Relaxed structures from a DFT study of an adlayer of C6H6 on Si-terminated TiSi(210) (axes b < c < a)

They can include metastable forms and reference structures, such as a clean host or a free molecule. Learned potentials proposed many of the starting structures, and made any amorphous part.

A slab (C6H6Si64Ti64), relaxed in rev-vdW-DF2 with the first 72 atoms held:
140
Lattice="13.9654 0 0 -0.3216 13.9617 0 0 0 27.5" pbc="T T F"
Si 6.966 1.031 6
Si 13.211 1.752 6
Si 3.394 4.522 6
Si 9.639 5.242 6
Si -0.178 8.012 6
Si 6.067 8.733 6
Si 10.216 11.503 6
Si 2.496 12.223 6
Ti 4.547 0.161 6.142
Ti 8.825 2.804 6.142
Ti 0.975 3.652 6.142
Ti 5.253 6.295 6.142
Ti 11.369 7.142 6.142
Ti 1.682 9.785 6.142
Ti 7.797 10.633 6.142
Ti 12.075 13.275 6.142
Ti 1.365 0.478 6.636
Ti 5.644 3.121 6.636
Ti 11.759 3.969 6.636
Ti 2.072 6.612 6.636
Ti 8.187 7.459 6.636
Ti 12.466 10.102 6.636
Ti 4.616 10.95 6.636
Ti 8.894 13.593 6.636
Si 10.945 1.531 6.778
Si 3.225 2.251 6.778
Si 7.373 5.021 6.778
Si 13.618 5.742 6.778
Si 3.802 8.511 6.778
Si 10.047 9.232 6.778
Si 0.23 12.002 6.778
Si 6.475 12.723 6.778
Si 1.505 2.589 8.426
Si 7.75 3.309 8.426
Si 11.899 6.079 8.426
Si 4.179 6.8 8.426
Si 8.327 9.57 8.426
Si 0.607 10.29 8.426
Si 4.755 13.06 8.426
Si 11.001 13.781 8.426
Ti 6.936 0.871 8.568
Ti 13.052 1.719 8.568
Ti 3.365 4.362 8.568
Ti 9.48 5.209 8.568
Ti 13.758 7.852 8.568
Ti 5.908 8.7 8.568
Ti 10.186 11.343 8.568
Ti 2.336 12.19 8.568
Ti 3.755 1.188 9.062
Ti 9.87 2.036 9.062
Ti 0.183 4.679 9.062
Ti 6.298 5.526 9.062
Ti 10.577 8.169 9.062
Ti 2.727 9.017 9.062
Ti 7.005 11.66 9.062
Ti 13.12 12.507 9.062
Si 1.336 0.318 9.204
Si 5.484 3.088 9.204
Si 11.73 3.809 9.204
Si 1.913 6.579 9.204
Si 8.158 7.299 9.204
Si 12.306 10.069 9.204
Si 4.586 10.79 9.204
Si 8.735 13.559 9.204
Si 13.582 0.656 10.852
Si 5.862 1.377 10.852
Si 10.01 4.146 10.852
Si 2.29 4.867 10.852
Si 6.438 7.637 10.852
Si 12.683 8.357 10.852
Si 2.866 11.127 10.852
Si 9.112 11.848 10.852
Ti 1.475 2.421 11.047
Ti 7.579 3.28 11.04
Ti 11.876 5.905 11.032
Ti 4.008 6.771 11.039
Ti 8.305 9.394 11.042
Ti 0.435 10.262 11.039
Ti 4.732 12.886 11.04
Ti 10.828 13.75 11.039
Ti 7.975 0.097 11.507
Ti 12.257 2.745 11.505
Ti 4.403 3.589 11.511
Ti 8.685 6.229 11.509
Ti 0.834 7.086 11.491
Ti 5.113 9.721 11.508
Ti 11.227 10.567 11.511
Ti 1.539 13.211 11.509
Si 3.63 1.111 11.627
Si 9.796 1.908 11.624
Si 6.226 5.4 11.629
Si 10.457 8.091 11.623
Si 2.655 8.893 11.622
Si 6.883 11.581 11.628
Si 13.046 12.38 11.627
Si 0.052 4.616 11.664
Ti 9.994 4.007 13.347
Ti 13.57 0.524 13.353
Ti 5.733 1.36 13.354
Ti 2.174 4.844 13.354
Ti 6.433 7.507 13.356
Ti 12.564 8.335 13.354
Ti 2.859 11 13.354
Ti 8.986 11.828 13.356
Si 8.182 2.186 13.527
Si 0.376 2.994 13.528
Si 4.619 5.68 13.532
Si 10.773 6.473 13.483
Si 1.048 9.177 13.524
Si 7.201 9.977 13.532
Si 11.437 12.656 13.529
Si 3.628 13.469 13.529
Ti 10.423 0.81 13.762
Ti 2.53 1.72 13.769
Ti 6.863 4.311 13.77
Ti 3.294 7.804 13.757
Ti 9.351 8.695 13.761
Ti 13.681 11.293 13.768
Ti 5.778 12.188 13.769
Ti 12.927 5.213 13.894
Si 0.849 6.9 14.137
Si 12.066 2.689 14.162
Si 4.39 3.403 14.19
Si 8.511 6.204 14.188
Si 4.931 9.7 14.186
Si 11.212 10.377 14.188
Si 1.358 13.189 14.187
Si 7.635 13.871 14.184
H 11.489 4.961 16.27
C 12.377 5.509 16.6
H 11.362 7.42 16.648
H 13.624 3.743 16.696
C 13.569 4.821 16.864
C 12.293 6.888 16.854
C 0.704 5.51 17.387
C 13.388 7.566 17.385
H 1.635 4.976 17.585
H 13.322 8.637 17.584
C 0.61 6.875 17.651
H 1.469 7.409 18.059

A slab (C6H6Si64Ti64), relaxed in rev-vdW-DF2 with the first 72 atoms held:
140
Lattice="13.9654 0 0 -0.3216 13.9617 0 0 0 27.5" pbc="T T F"
Si 6.966 1.031 6
Si 13.211 1.752 6
Si 3.394 4.522 6
Si 9.639 5.242 6
Si -0.178 8.012 6
Si 6.067 8.733 6
Si 10.216 11.503 6
Si 2.496 12.223 6
Ti 4.547 0.161 6.142
Ti 8.825 2.804 6.142
Ti 0.975 3.652 6.142
Ti 5.253 6.295 6.142
Ti 11.369 7.142 6.142
Ti 1.682 9.785 6.142
Ti 7.797 10.633 6.142
Ti 12.075 13.275 6.142
Ti 1.365 0.478 6.636
Ti 5.644 3.121 6.636
Ti 11.759 3.969 6.636
Ti 2.072 6.612 6.636
Ti 8.187 7.459 6.636
Ti 12.466 10.102 6.636
Ti 4.616 10.95 6.636
Ti 8.894 13.593 6.636
Si 10.945 1.531 6.778
Si 3.225 2.251 6.778
Si 7.373 5.021 6.778
Si 13.618 5.742 6.778
Si 3.802 8.511 6.778
Si 10.047 9.232 6.778
Si 0.23 12.002 6.778
Si 6.475 12.723 6.778
Si 1.505 2.589 8.426
Si 7.75 3.309 8.426
Si 11.899 6.079 8.426
Si 4.179 6.8 8.426
Si 8.327 9.57 8.426
Si 0.607 10.29 8.426
Si 4.755 13.06 8.426
Si 11.001 13.781 8.426
Ti 6.936 0.871 8.568
Ti 13.052 1.719 8.568
Ti 3.365 4.362 8.568
Ti 9.48 5.209 8.568
Ti 13.758 7.852 8.568
Ti 5.908 8.7 8.568
Ti 10.186 11.343 8.568
Ti 2.336 12.19 8.568
Ti 3.755 1.188 9.062
Ti 9.87 2.036 9.062
Ti 0.183 4.679 9.062
Ti 6.298 5.526 9.062
Ti 10.577 8.169 9.062
Ti 2.727 9.017 9.062
Ti 7.005 11.66 9.062
Ti 13.12 12.507 9.062
Si 1.336 0.318 9.204
Si 5.484 3.088 9.204
Si 11.73 3.809 9.204
Si 1.913 6.579 9.204
Si 8.158 7.299 9.204
Si 12.306 10.069 9.204
Si 4.586 10.79 9.204
Si 8.735 13.559 9.204
Si 13.582 0.656 10.852
Si 5.862 1.377 10.852
Si 10.01 4.146 10.852
Si 2.29 4.867 10.852
Si 6.438 7.637 10.852
Si 12.683 8.357 10.852
Si 2.866 11.127 10.852
Si 9.112 11.848 10.852
Ti 1.475 2.421 11.046
Ti 7.579 3.28 11.04
Ti 11.876 5.905 11.033
Ti 4.008 6.771 11.039
Ti 8.306 9.394 11.042
Ti 0.435 10.262 11.039
Ti 4.732 12.886 11.04
Ti 10.828 13.75 11.039
Ti 7.975 0.097 11.507
Ti 12.257 2.745 11.504
Ti 4.403 3.589 11.511
Ti 8.685 6.229 11.509
Ti 0.834 7.086 11.491
Ti 5.113 9.721 11.508
Ti 11.227 10.566 11.511
Ti 1.539 13.21 11.509
Si 3.63 1.111 11.627
Si 9.796 1.908 11.624
Si 6.226 5.4 11.629
Si 10.457 8.091 11.625
Si 2.656 8.893 11.622
Si 6.883 11.581 11.628
Si 13.046 12.38 11.627
Si 0.052 4.617 11.664
Ti 9.994 4.008 13.348
Ti 13.57 0.523 13.353
Ti 5.733 1.36 13.354
Ti 2.173 4.844 13.356
Ti 6.433 7.506 13.356
Ti 12.564 8.338 13.351
Ti 2.86 11 13.354
Ti 8.986 11.828 13.356
Si 8.183 2.186 13.527
Si 0.377 2.993 13.525
Si 4.619 5.68 13.533
Si 10.776 6.474 13.49
Si 1.048 9.178 13.524
Si 7.202 9.976 13.532
Si 11.437 12.656 13.529
Si 3.628 13.469 13.53
Ti 10.423 0.81 13.762
Ti 2.53 1.719 13.769
Ti 6.863 4.311 13.77
Ti 3.294 7.805 13.758
Ti 9.353 8.695 13.763
Ti 13.681 11.293 13.768
Ti 5.778 12.188 13.769
Ti 12.93 5.212 13.895
Si 0.85 6.901 14.135
Si 12.065 2.688 14.159
Si 4.39 3.403 14.191
Si 8.511 6.204 14.188
Si 4.932 9.7 14.186
Si 11.212 10.378 14.188
Si 1.358 13.189 14.187
Si 7.635 13.871 14.184
H 11.517 5.034 16.263
C 12.451 5.494 16.606
H 13.532 3.62 16.666
H 11.613 7.488 16.696
C 13.576 4.695 16.854
C 12.491 6.868 16.891
C 0.77 5.27 17.385
C 13.644 7.432 17.436
H 1.649 4.649 17.569
C 0.8 6.632 17.678
H 13.676 8.5 17.658
H 1.705 7.077 18.095

A slab (C6H6Si64Ti64), relaxed in rev-vdW-DF2 with the first 72 atoms held:
140
Lattice="13.9654 0 0 -0.3216 13.9617 0 0 0 27.5" pbc="T T F"
Si 6.966 1.031 6
Si 13.211 1.752 6
Si 3.394 4.522 6
Si 9.639 5.242 6
Si -0.178 8.012 6
Si 6.067 8.733 6
Si 10.216 11.503 6
Si 2.496 12.223 6
Ti 4.547 0.161 6.142
Ti 8.825 2.804 6.142
Ti 0.975 3.652 6.142
Ti 5.253 6.295 6.142
Ti 11.369 7.142 6.142
Ti 1.682 9.785 6.142
Ti 7.797 10.633 6.142
Ti 12.075 13.275 6.142
Ti 1.365 0.478 6.636
Ti 5.644 3.121 6.636
Ti 11.759 3.969 6.636
Ti 2.072 6.612 6.636
Ti 8.187 7.459 6.636
Ti 12.466 10.102 6.636
Ti 4.616 10.95 6.636
Ti 8.894 13.593 6.636
Si 10.945 1.531 6.778
Si 3.225 2.251 6.778
Si 7.373 5.021 6.778
Si 13.618 5.742 6.778
Si 3.802 8.511 6.778
Si 10.047 9.232 6.778
Si 0.23 12.002 6.778
Si 6.475 12.723 6.778
Si 1.505 2.589 8.426
Si 7.75 3.309 8.426
Si 11.899 6.079 8.426
Si 4.179 6.8 8.426
Si 8.327 9.57 8.426
Si 0.607 10.29 8.426
Si 4.755 13.06 8.426
Si 11.001 13.781 8.426
Ti 6.936 0.871 8.568
Ti 13.052 1.719 8.568
Ti 3.365 4.362 8.568
Ti 9.48 5.209 8.568
Ti 13.758 7.852 8.568
Ti 5.908 8.7 8.568
Ti 10.186 11.343 8.568
Ti 2.336 12.19 8.568
Ti 3.755 1.188 9.062
Ti 9.87 2.036 9.062
Ti 0.183 4.679 9.062
Ti 6.298 5.526 9.062
Ti 10.577 8.169 9.062
Ti 2.727 9.017 9.062
Ti 7.005 11.66 9.062
Ti 13.12 12.507 9.062
Si 1.336 0.318 9.204
Si 5.484 3.088 9.204
Si 11.73 3.809 9.204
Si 1.913 6.579 9.204
Si 8.158 7.299 9.204
Si 12.306 10.069 9.204
Si 4.586 10.79 9.204
Si 8.735 13.559 9.204
Si 13.582 0.656 10.852
Si 5.862 1.377 10.852
Si 10.01 4.146 10.852
Si 2.29 4.867 10.852
Si 6.438 7.637 10.852
Si 12.683 8.357 10.852
Si 2.866 11.127 10.852
Si 9.112 11.848 10.852
Ti 1.482 2.414 11.035
Ti 7.579 3.281 11.039
Ti 11.878 5.904 11.042
Ti 4.007 6.772 11.038
Ti 8.304 9.395 11.04
Ti 0.435 10.259 11.038
Ti 4.727 12.892 11.045
Ti 10.829 13.752 11.041
Ti 7.974 0.098 11.51
Ti 12.257 2.739 11.505
Ti 4.405 3.593 11.504
Ti 8.685 6.231 11.508
Ti 0.833 7.076 11.509
Ti 5.112 9.72 11.508
Ti 11.226 10.569 11.509
Ti 1.544 13.214 11.494
Si 9.797 1.91 11.627
Si 0.062 4.599 11.625
Si 6.228 5.402 11.624
Si 10.456 8.091 11.629
Si 2.653 8.889 11.626
Si 6.881 11.583 11.627
Si 13.047 12.382 11.624
Si 3.623 1.124 11.664
Ti 2.169 4.851 13.348
Ti 2.858 10.995 13.35
Ti 13.576 0.517 13.357
Ti 5.744 1.356 13.355
Ti 10.001 4.018 13.354
Ti 6.431 7.51 13.354
Ti 12.56 8.338 13.356
Ti 8.985 11.832 13.355
Si 8.19 2.191 13.53
Si 0.386 2.987 13.497
Si 4.619 5.686 13.521
Si 10.775 6.486 13.531
Si 1.045 9.166 13.53
Si 7.202 9.978 13.529
Si 11.437 12.66 13.533
Si 3.633 13.463 13.526
Ti 10.433 0.821 13.769
Ti 6.865 4.315 13.764
Ti 12.926 5.205 13.766
Ti 3.289 7.803 13.768
Ti 9.352 8.698 13.769
Ti 13.676 11.28 13.757
Ti 5.783 12.19 13.769
Ti 2.532 1.709 13.896
Si 1.358 13.15 14.142
Si 12.077 2.717 14.175
Si 4.411 3.413 14.16
Si 8.504 6.21 14.185
Si 0.821 6.888 14.186
Si 4.932 9.699 14.187
Si 11.209 10.381 14.186
Si 7.64 13.876 14.19
H 2.113 3.107 16.37
H 4.082 1.599 16.631
C 1.968 2.06 16.652
C 3.076 1.218 16.816
H 13.783 2.242 16.816
C 0.679 1.584 16.945
C 2.571 13.867 17.273
C 0.506 0.286 17.417
H 3.434 13.209 17.39
C 1.293 13.409 17.58
H 13.148 13.881 17.649
H 1.154 12.388 17.941

A slab (C6H6Si64Ti64), relaxed in rev-vdW-DF2 with the first 72 atoms held:
140
Lattice="13.9654 0 0 -0.3216 13.9617 0 0 0 27.5" pbc="T T F"
Si 6.966 1.031 6
Si 13.211 1.752 6
Si 3.394 4.522 6
Si 9.639 5.242 6
Si -0.178 8.012 6
Si 6.067 8.733 6
Si 10.216 11.503 6
Si 2.496 12.223 6
Ti 4.547 0.161 6.142
Ti 8.825 2.804 6.142
Ti 0.975 3.652 6.142
Ti 5.253 6.295 6.142
Ti 11.369 7.142 6.142
Ti 1.682 9.785 6.142
Ti 7.797 10.633 6.142
Ti 12.075 13.275 6.142
Ti 1.365 0.478 6.636
Ti 5.644 3.121 6.636
Ti 11.759 3.969 6.636
Ti 2.072 6.612 6.636
Ti 8.187 7.459 6.636
Ti 12.466 10.102 6.636
Ti 4.616 10.95 6.636
Ti 8.894 13.593 6.636
Si 10.945 1.531 6.778
Si 3.225 2.251 6.778
Si 7.373 5.021 6.778
Si 13.618 5.742 6.778
Si 3.802 8.511 6.778
Si 10.047 9.232 6.778
Si 0.23 12.002 6.778
Si 6.475 12.723 6.778
Si 1.505 2.589 8.426
Si 7.75 3.309 8.426
Si 11.899 6.079 8.426
Si 4.179 6.8 8.426
Si 8.327 9.57 8.426
Si 0.607 10.29 8.426
Si 4.755 13.06 8.426
Si 11.001 13.781 8.426
Ti 6.936 0.871 8.568
Ti 13.052 1.719 8.568
Ti 3.365 4.362 8.568
Ti 9.48 5.209 8.568
Ti 13.758 7.852 8.568
Ti 5.908 8.7 8.568
Ti 10.186 11.343 8.568
Ti 2.336 12.19 8.568
Ti 3.755 1.188 9.062
Ti 9.87 2.036 9.062
Ti 0.183 4.679 9.062
Ti 6.298 5.526 9.062
Ti 10.577 8.169 9.062
Ti 2.727 9.017 9.062
Ti 7.005 11.66 9.062
Ti 13.12 12.507 9.062
Si 1.336 0.318 9.204
Si 5.484 3.088 9.204
Si 11.73 3.809 9.204
Si 1.913 6.579 9.204
Si 8.158 7.299 9.204
Si 12.306 10.069 9.204
Si 4.586 10.79 9.204
Si 8.735 13.559 9.204
Si 13.582 0.656 10.852
Si 5.862 1.377 10.852
Si 10.01 4.146 10.852
Si 2.29 4.867 10.852
Si 6.438 7.637 10.852
Si 12.683 8.357 10.852
Si 2.866 11.127 10.852
Si 9.112 11.848 10.852
Ti 1.48 2.417 11.039
Ti 7.577 3.283 11.04
Ti 11.873 5.907 11.041
Ti 4.004 6.775 11.042
Ti 8.3 9.397 11.038
Ti 0.433 10.263 11.035
Ti 4.731 12.888 11.038
Ti 10.833 13.748 11.045
Ti 7.974 0.099 11.508
Ti 12.255 2.739 11.51
Ti 4.404 3.591 11.508
Ti 8.683 6.231 11.509
Ti 0.831 7.081 11.505
Ti 5.108 9.721 11.509
Ti 11.229 10.574 11.493
Ti 1.544 13.212 11.504
Si 3.632 1.115 11.624
Si 9.796 1.91 11.627
Si 0.059 4.602 11.627
Si 6.223 5.403 11.629
Si 10.453 8.093 11.624
Si 2.65 8.894 11.625
Si 6.879 11.583 11.626
Si 13.059 12.374 11.664
Ti 2.852 11.006 13.348
Ti 8.979 11.836 13.35
Ti 13.563 0.537 13.355
Ti 5.735 1.367 13.354
Ti 9.997 4.019 13.355
Ti 2.161 4.855 13.354
Ti 6.422 7.512 13.356
Ti 12.545 8.349 13.357
Si 8.185 2.194 13.529
Si 0.376 3.002 13.53
Si 4.611 5.685 13.531
Si 10.768 6.489 13.533
Si 1.031 9.18 13.496
Si 7.193 9.982 13.53
Si 11.429 12.668 13.526
Si 3.631 13.475 13.521
Ti 10.428 0.826 13.769
Ti 2.53 1.727 13.764
Ti 6.855 4.314 13.769
Ti 12.921 5.213 13.769
Ti 3.281 7.806 13.765
Ti 9.337 8.696 13.757
Ti 5.778 12.194 13.768
Ti 13.669 11.295 13.896
Si 11.169 10.386 14.141
Si 12.071 2.722 14.19
Si 4.387 3.409 14.185
Si 8.495 6.209 14.186
Si 0.814 6.9 14.174
Si 4.92 9.705 14.186
Si 1.363 13.214 14.162
Si 7.636 13.88 14.186
H 1.108 10.945 16.369
C 0.07 10.742 16.648
H 13.459 12.828 16.638
H 0.368 8.603 16.796
C 13.134 11.801 16.818
C 13.629 9.426 16.929
C 11.834 11.543 17.274
C 12.342 9.179 17.398
H 11.129 12.368 17.398
H 12.03 8.157 17.622
C 11.445 10.24 17.572
H 10.433 10.044 17.931

A slab (C6H6Si64Ti64), relaxed in rev-vdW-DF2 with the first 72 atoms held:
140
Lattice="13.9654 0 0 -0.3216 13.9617 0 0 0 27.5" pbc="T T F"
Si 6.966 1.031 6
Si 13.211 1.752 6
Si 3.394 4.522 6
Si 9.639 5.242 6
Si -0.178 8.012 6
Si 6.067 8.733 6
Si 10.216 11.503 6
Si 2.496 12.223 6
Ti 4.547 0.161 6.142
Ti 8.825 2.804 6.142
Ti 0.975 3.652 6.142
Ti 5.253 6.295 6.142
Ti 11.369 7.142 6.142
Ti 1.682 9.785 6.142
Ti 7.797 10.633 6.142
Ti 12.075 13.275 6.142
Ti 1.365 0.478 6.636
Ti 5.644 3.121 6.636
Ti 11.759 3.969 6.636
Ti 2.072 6.612 6.636
Ti 8.187 7.459 6.636
Ti 12.466 10.102 6.636
Ti 4.616 10.95 6.636
Ti 8.894 13.593 6.636
Si 10.945 1.531 6.778
Si 3.225 2.251 6.778
Si 7.373 5.021 6.778
Si 13.618 5.742 6.778
Si 3.802 8.511 6.778
Si 10.047 9.232 6.778
Si 0.23 12.002 6.778
Si 6.475 12.723 6.778
Si 1.505 2.589 8.426
Si 7.75 3.309 8.426
Si 11.899 6.079 8.426
Si 4.179 6.8 8.426
Si 8.327 9.57 8.426
Si 0.607 10.29 8.426
Si 4.755 13.06 8.426
Si 11.001 13.781 8.426
Ti 6.936 0.871 8.568
Ti 13.052 1.719 8.568
Ti 3.365 4.362 8.568
Ti 9.48 5.209 8.568
Ti 13.758 7.852 8.568
Ti 5.908 8.7 8.568
Ti 10.186 11.343 8.568
Ti 2.336 12.19 8.568
Ti 3.755 1.188 9.062
Ti 9.87 2.036 9.062
Ti 0.183 4.679 9.062
Ti 6.298 5.526 9.062
Ti 10.577 8.169 9.062
Ti 2.727 9.017 9.062
Ti 7.005 11.66 9.062
Ti 13.12 12.507 9.062
Si 1.336 0.318 9.204
Si 5.484 3.088 9.204
Si 11.73 3.809 9.204
Si 1.913 6.579 9.204
Si 8.158 7.299 9.204
Si 12.306 10.069 9.204
Si 4.586 10.79 9.204
Si 8.735 13.559 9.204
Si 13.582 0.656 10.852
Si 5.862 1.377 10.852
Si 10.01 4.146 10.852
Si 2.29 4.867 10.852
Si 6.438 7.637 10.852
Si 12.683 8.357 10.852
Si 2.866 11.127 10.852
Si 9.112 11.848 10.852
Ti 1.482 2.415 11.04
Ti 7.578 3.278 11.038
Ti 11.87 5.911 11.046
Ti 4.007 6.771 11.04
Ti 8.303 9.395 11.035
Ti 0.436 10.261 11.039
Ti 4.734 12.885 11.041
Ti 10.829 13.752 11.038
Ti 7.976 0.095 11.509
Ti 12.255 2.739 11.508
Ti 4.404 3.588 11.509
Ti 8.687 6.233 11.493
Ti 0.831 7.079 11.51
Ti 5.113 9.72 11.504
Ti 11.226 10.574 11.504
Ti 1.542 13.212 11.508
Si 3.634 1.11 11.628
Si 9.796 1.908 11.626
Si 0.059 4.602 11.627
Si 6.225 5.401 11.624
Si 2.653 8.891 11.627
Si 6.884 11.58 11.625
Si 13.05 12.383 11.624
Si 10.445 8.105 11.665
Ti 10 4.014 13.35
Ti 8.991 11.831 13.347
Ti 13.574 0.529 13.354
Ti 5.737 1.357 13.356
Ti 2.163 4.851 13.355
Ti 6.432 7.499 13.357
Ti 12.565 8.336 13.355
Ti 2.857 10.999 13.353
Si 8.189 2.185 13.53
Si 0.379 2.997 13.529
Si 4.614 5.679 13.533
Si 10.775 6.482 13.526
Si 1.045 9.171 13.53
Si 7.206 9.969 13.495
Si 11.44 12.666 13.522
Si 3.631 13.467 13.531
Ti 10.432 0.822 13.768
Ti 2.529 1.717 13.769
Ti 6.853 4.299 13.757
Ti 12.926 5.209 13.769
Ti 3.289 7.801 13.768
Ti 13.687 11.295 13.764
Ti 5.782 12.186 13.764
Ti 9.351 8.69 13.896
Si 8.5 6.169 14.14
Si 12.075 2.718 14.186
Si 4.387 3.4 14.186
Si 0.818 6.894 14.19
Si 4.932 9.699 14.172
Si 11.233 10.391 14.162
Si 1.36 13.191 14.185
Si 7.642 13.868 14.186
H 9.083 10.069 16.371
C 8.833 9.041 16.645
H 10.893 8.378 16.667
C 9.851 8.097 16.835
H 6.706 9.425 16.752
C 7.497 8.688 16.901
C 9.533 6.81 17.291
H 10.325 6.073 17.433
C 7.188 7.414 17.367
C 8.208 6.476 17.566
H 6.15 7.144 17.571
H 7.963 5.475 17.926

A slab (C12H12Si64Ti64), relaxed in rev-vdW-DF2 with the first 72 atoms held:
152
Lattice="13.9654 0 0 -0.3216 13.9617 0 0 0 27.5" pbc="T T F"
Si 6.966 1.031 6
Si 13.211 1.752 6
Si 3.394 4.522 6
Si 9.639 5.242 6
Si -0.178 8.012 6
Si 6.067 8.733 6
Si 10.216 11.503 6
Si 2.496 12.223 6
Ti 4.547 0.161 6.142
Ti 8.825 2.804 6.142
Ti 0.975 3.652 6.142
Ti 5.253 6.295 6.142
Ti 11.369 7.142 6.142
Ti 1.682 9.785 6.142
Ti 7.797 10.633 6.142
Ti 12.075 13.275 6.142
Ti 1.365 0.478 6.636
Ti 5.644 3.121 6.636
Ti 11.759 3.969 6.636
Ti 2.072 6.612 6.636
Ti 8.187 7.459 6.636
Ti 12.466 10.102 6.636
Ti 4.616 10.95 6.636
Ti 8.894 13.593 6.636
Si 10.945 1.531 6.778
Si 3.225 2.251 6.778
Si 7.373 5.021 6.778
Si 13.618 5.742 6.778
Si 3.802 8.511 6.778
Si 10.047 9.232 6.778
Si 0.23 12.002 6.778
Si 6.475 12.723 6.778
Si 1.505 2.589 8.426
Si 7.75 3.309 8.426
Si 11.899 6.079 8.426
Si 4.179 6.8 8.426
Si 8.327 9.57 8.426
Si 0.607 10.29 8.426
Si 4.755 13.06 8.426
Si 11.001 13.781 8.426
Ti 6.936 0.871 8.568
Ti 13.052 1.719 8.568
Ti 3.365 4.362 8.568
Ti 9.48 5.209 8.568
Ti 13.758 7.852 8.568
Ti 5.908 8.7 8.568
Ti 10.186 11.343 8.568
Ti 2.336 12.19 8.568
Ti 3.755 1.188 9.062
Ti 9.87 2.036 9.062
Ti 0.183 4.679 9.062
Ti 6.298 5.526 9.062
Ti 10.577 8.169 9.062
Ti 2.727 9.017 9.062
Ti 7.005 11.66 9.062
Ti 13.12 12.507 9.062
Si 1.336 0.318 9.204
Si 5.484 3.088 9.204
Si 11.73 3.809 9.204
Si 1.913 6.579 9.204
Si 8.158 7.299 9.204
Si 12.306 10.069 9.204
Si 4.586 10.79 9.204
Si 8.735 13.559 9.204
Si 13.582 0.656 10.852
Si 5.862 1.377 10.852
Si 10.01 4.146 10.852
Si 2.29 4.867 10.852
Si 6.438 7.637 10.852
Si 12.683 8.357 10.852
Si 2.866 11.127 10.852
Si 9.112 11.848 10.852
Ti 1.477 2.419 11.048
Ti 7.58 3.28 11.038
Ti 11.876 5.905 11.033
Ti 4.009 6.768 11.038
Ti 8.299 9.4 11.049
Ti 0.436 10.261 11.038
Ti 4.733 12.886 11.033
Ti 10.831 13.749 11.038
Ti 7.977 0.104 11.492
Ti 12.259 2.745 11.505
Ti 4.404 3.586 11.514
Ti 8.685 6.229 11.51
Ti 0.833 7.085 11.492
Ti 5.115 9.726 11.505
Ti 11.226 10.567 11.514
Ti 1.541 13.21 11.51
Si 3.632 1.111 11.622
Si 9.8 1.909 11.618
Si 6.226 5.398 11.628
Si 10.454 8.092 11.623
Si 2.656 8.89 11.618
Si 13.048 12.379 11.628
Si 0.053 4.615 11.664
Si 6.875 11.596 11.664
Ti 10 4.008 13.346
Ti 2.856 10.989 13.346
Ti 13.578 0.522 13.354
Ti 5.74 1.354 13.353
Ti 2.176 4.842 13.356
Ti 6.434 7.503 13.354
Ti 12.562 8.335 13.353
Ti 8.998 11.822 13.356
Si 8.189 2.191 13.523
Si 0.38 2.994 13.532
Si 4.622 5.675 13.533
Si 10.774 6.475 13.484
Si 1.046 9.172 13.523
Si 7.202 9.975 13.532
Si 11.444 12.656 13.533
Si 3.63 13.456 13.484
Ti 10.431 0.812 13.751
Ti 2.531 1.715 13.761
Ti 6.865 4.311 13.769
Ti 3.288 7.793 13.751
Ti 9.353 8.696 13.761
Ti 13.687 11.291 13.769
Ti 12.926 5.211 13.888
Ti 5.782 12.192 13.888
Si 0.846 6.896 14.14
Si 7.668 13.877 14.14
Si 12.069 2.69 14.164
Si 4.393 3.397 14.196
Si 8.513 6.204 14.192
Si 4.926 9.67 14.164
Si 11.215 10.377 14.196
Si 1.37 13.185 14.192
H 11.447 5.002 16.263
H 4.301 11.983 16.263
C 12.344 5.526 16.608
C 5.197 12.508 16.608
H 4.549 0.48 16.654
H 13.548 3.731 16.697
H 11.376 7.461 16.656
H 6.402 10.714 16.698
C 13.517 4.808 16.873
C 12.292 6.905 16.869
C 6.371 11.791 16.874
C 5.143 13.887 16.867
C 6.572 0.576 17.406
C 0.667 5.468 17.404
C 13.4 7.554 17.407
C 7.485 12.453 17.404
H 6.53 1.649 17.605
H 1.585 4.911 17.601
H 13.36 8.627 17.607
H 8.403 11.897 17.602
C 0.604 6.834 17.674
C 7.421 13.819 17.674
H 8.613 0.371 18.086
H 1.476 7.346 18.086
